Relaxed crystal structures

FeHfCl6 (P-31c), relaxed in r2SCAN+rVV10:
{"group": "P-31c", "cell": {"a": 6.197, "c": 11.724}, "sites": [["Fe", "2a", 0, 0, 0.25], ["Hf", "2c", "1/3", "2/3", 0.25], ["Cl", "12i", 0.0173, 0.3348, 0.1297]]}

AlCl3 (P21/c), relaxed in r2SCAN+rVV10:
{"group": "P2_1/a", "cell": {"a": 9.492, "b": 6.517, "c": 6.904, "beta": 96.13}, "sites": [["Al", "4e", 0.0466, 0.0972, 0.2069], ["Cl", "4e", 0.1486, 0.0686, -0.0762], ["Cl", "4e", 0.1657, -0.0818, 0.4148], ["Cl", "4e", 0.0046, 0.4055, 0.25]]}

AgFeCl5 (C2/m), relaxed in r2SCAN+rVV10:
{"group": "C2/m", "cell": {"a": 13.104, "b": 6.978, "c": 9.176, "beta": 102.1}, "sites": [["Ag", "4i", -0.0555, 0, 0.1601], ["Fe", "4i", 0.3026, 0, 0.2431], ["Cl", "4g", 0, 0.2402, 0], ["Cl", "8j", -0.099, 0.2471, 0.332], ["Cl", "4i", -0.2695, 0, -0.0017], ["Cl", "4i", 0.1667, 0, 0.342]]}

AgFeCl5 (P-1), relaxed in r2SCAN+rVV10:
{"group": "P-1", "cell": {"a": 6.795, "b": 9.378, "c": 7.094, "alpha": 68.3, "beta": 61.5, "gamma": 75.29}, "sites": [["Ag", "2i", 0.0477, -0.2005, 0.055], ["Fe", "2i", 0.1553, -0.347, -0.3705], ["Cl", "2i", 0.2375, 0.0208, -0.2443], ["Cl", "2i", 0.3362, -0.3703, -0.1641], ["Cl", "2i", 0.1718, 0.4103, -0.3657], ["Cl", "2i", -0.1775, -0.2377, -0.2166], ["Cl", "2i", 0.3285, -0.2202, 0.2804]]}

NaFeCl4 (Cmcm), relaxed in r2SCAN+rVV10:
{"group": "Cmcm", "cell": {"a": 7.357, "b": 10.495, "c": 8.126}, "sites": [["Na", "4a", 0, 0, 0], ["Fe", "4c", 0, 0.373, 0.25], ["Cl", "8f", 0, 0.2627, 0.0228], ["Cl", "8g", 0.2433, 0.4991, 0.25]]}

Na2Fe2Cl9 (P-1), relaxed in r2SCAN+rVV10:
{"group": "P-1", "cell": {"a": 6.846, "b": 6.449, "c": 11.089, "alpha": 61.86, "beta": 88.16, "gamma": 120.9}, "sites": [["Na", "2i", 0.321, 0.6237, 0.0312], ["Fe", "2i", -0.1533, -0.283, 0.2549], ["Cl", "2i", -0.2488, -0.497, 0.4877], ["Cl", "2i", 0.2131, -0.1583, 0.1621], ["Cl", "2i", -0.1374, 0.1165, 0.1673], ["Cl", "2i", -0.424, -0.5531, 0.1904], ["Cl", "1b", 0, 0, 0.5]]}

Ag2Fe3Cl13 (P1), relaxed in r2SCAN+rVV10:
{"group": "P1", "cell": {"a": 6.223, "b": 9.828, "c": 9.692, "alpha": 114.55, "beta": 95.08, "gamma": 112.73}, "sites": [["Ag", "1a", 0.577, 0.795, 0.949], ["Ag", "1a", 0.7372, 0.9428, 0.3878], ["Fe", "1a", 0.2914, 0.1506, 0.2167], ["Fe", "1a", 0.0305, 0.3464, 0.8546], ["Fe", "1a", 0.1636, 0.7305, 0.5423], ["Cl", "1a", 0.7087, 0.7155, 0.1362], ["Cl", "1a", 0.009, -0.0257, -0.0199], ["Cl", "1a", 0.5807, 0.073, 0.2042], ["Cl", "1a", 0.1654, 0.1337, 0.4192], ["Cl", "1a", 0.7284, 0.1744, 0.6233], ["Cl", "1a", 0.3288, 0.2886, 0.8374], ["Cl", "1a", 0.8777, 0.3311, 0.0399], ["Cl", "1a", 0.4411, 0.4048, 0.2626], ["Cl", "1a", 0.0229, 0.473, 0.4866], ["Cl", "1a", 0.1411, 0.612, 0.9003], ["Cl", "1a", 0.2986, 0.7612, 0.3465], ["Cl", "1a", 0.8886, 0.8178, 0.5707], ["Cl", "1a", 0.4645, 0.8957, 0.7722]]}

AgFeCl5 (P-1), relaxed in r2SCAN+rVV10:
{"group": "P-1", "cell": {"a": 6.295, "b": 6.529, "c": 9.603, "alpha": 105.91, "beta": 110.71, "gamma": 94.64}, "sites": [["Ag", "2i", 0.1977, 0.0878, 0.2018], ["Fe", "2i", 0.3093, 0.2774, 0.6785], ["Cl", "2i", 0.1872, -0.1387, -0.0507], ["Cl", "2i", 0.1994, 0.3404, 0.4488], ["Cl", "2i", 0.4019, -0.0496, 0.6517], ["Cl", "2i", 0.5954, 0.5342, 0.8489], ["Cl", "2i", 0.0124, 0.2753, 0.743]]}
